Relaxed structures from a DFT study of O2 adsorbed on TiN(111), with a full layer of O in the places of the next N, and H on one O in three

They can include metastable forms and reference structures, such as a clean host or a free molecule. Learned potentials proposed many of the starting structures, and made any amorphous part.

A slab (H4N36O26Ti48), relaxed in RPBE with the first 48 atoms held:
114
Lattice="10.4686 0 0 -5.2343 9.066 0 0 0 27.3159" pbc="T T F"
O 1.745 0 5.059
O 6.979 0 5.059
O -0.872 1.512 5.059
O 4.361 1.512 5.059
O 1.745 3.022 5.059
O 6.979 3.022 5.059
O -0.872 4.533 5.059
O 4.361 4.533 5.059
O -3.489 6.044 5.059
O 1.745 6.044 5.059
O -0.872 7.555 5.059
O 4.361 7.555 5.059
Ti 3.489 0 6.02
Ti 8.724 0 6.02
Ti 0.872 1.512 6.02
Ti 6.107 1.512 6.02
Ti -1.745 3.022 6.02
Ti 3.489 3.022 6.02
Ti 0.872 4.533 6.02
Ti 6.107 4.533 6.02
Ti -1.745 6.044 6.02
Ti 3.489 6.044 6.02
Ti -4.361 7.555 6.02
Ti 0.872 7.555 6.02
N 0 0 7.254
N 5.234 0 7.254
N 2.617 1.512 7.254
N 7.852 1.512 7.254
N 0 3.022 7.254
N 5.234 3.022 7.254
N -2.617 4.533 7.254
N 2.617 4.533 7.254
N 0 6.044 7.254
N 5.234 6.044 7.254
N -2.617 7.555 7.254
N 2.617 7.555 7.254
Ti 1.745 0 8.487
Ti 6.979 0 8.487
Ti -0.872 1.512 8.487
Ti 4.361 1.512 8.487
Ti 1.745 3.022 8.487
Ti 6.979 3.022 8.487
Ti -0.872 4.533 8.487
Ti 4.361 4.533 8.487
Ti -3.489 6.044 8.487
Ti 1.745 6.044 8.487
Ti -0.872 7.555 8.487
Ti 4.361 7.555 8.487
N 0.88 1.508 9.73
N 6.1 1.517 9.731
N -1.737 3.022 9.733
N 3.497 3.019 9.731
N 0.878 4.511 9.714
N 6.116 4.549 9.71
N -1.743 6.051 9.724
N 3.486 6.051 9.733
N -4.357 7.561 9.725
N 0.867 7.56 9.729
N -1.748 9.062 9.722
N 3.468 9.06 9.715
Ti 0.023 5.998 10.919
Ti 5.184 9.063 10.922
Ti 5.185 0.023 10.999
Ti 2.66 1.48 11.001
Ti 7.837 1.5 10.965
Ti 0.031 2.996 10.991
Ti 5.266 3.077 10.951
Ti -2.608 4.546 10.958
Ti 2.615 4.517 10.964
Ti 5.242 6.06 10.958
Ti -2.597 7.59 11.029
Ti 2.579 7.569 10.991
N -0.862 1.52 12.212
N 4.389 1.56 12.167
N 1.74 3.02 12.212
N 6.961 3.025 12.21
N -0.862 4.532 12.21
N 4.374 4.521 12.21
N -3.481 6.057 12.193
N 1.747 6.058 12.21
N -0.856 7.512 12.156
N 4.358 7.565 12.211
N -3.53 9.06 12.161
N 1.745 9.06 12.212
Ti 0.946 1.413 13.349
Ti 0.749 7.565 13.343
Ti 8.805 0.094 13.44
Ti 6.093 1.438 13.358
Ti 3.431 2.977 13.361
Ti 8.627 3.034 13.404
Ti 0.914 4.648 13.439
Ti 6.165 4.637 13.421
Ti 3.549 5.971 13.403
Ti -1.732 6.069 13.401
Ti -4.342 7.581 13.399
O 7.849 1.506 14.413
O -2.615 4.527 14.421
O 2.615 4.535 14.412
O 5.23 6.045 14.423
O -0.01 6.053 14.434
O -5.222 9.06 14.437
O 5.211 -0.001 14.548
O 0.002 3.025 14.535
O 2.614 7.561 14.536
O 2.618 1.528 14.562
O 5.24 3.031 14.552
O -2.627 7.516 14.576
Ti -1.77 9.049 15.176
H 0.005 2.993 15.504
H 5.257 3.057 15.521
H 2.585 7.542 15.504
O -1.437 9.034 17.045
O -2.921 9.045 17.134
H -3.112 8.112 17.362
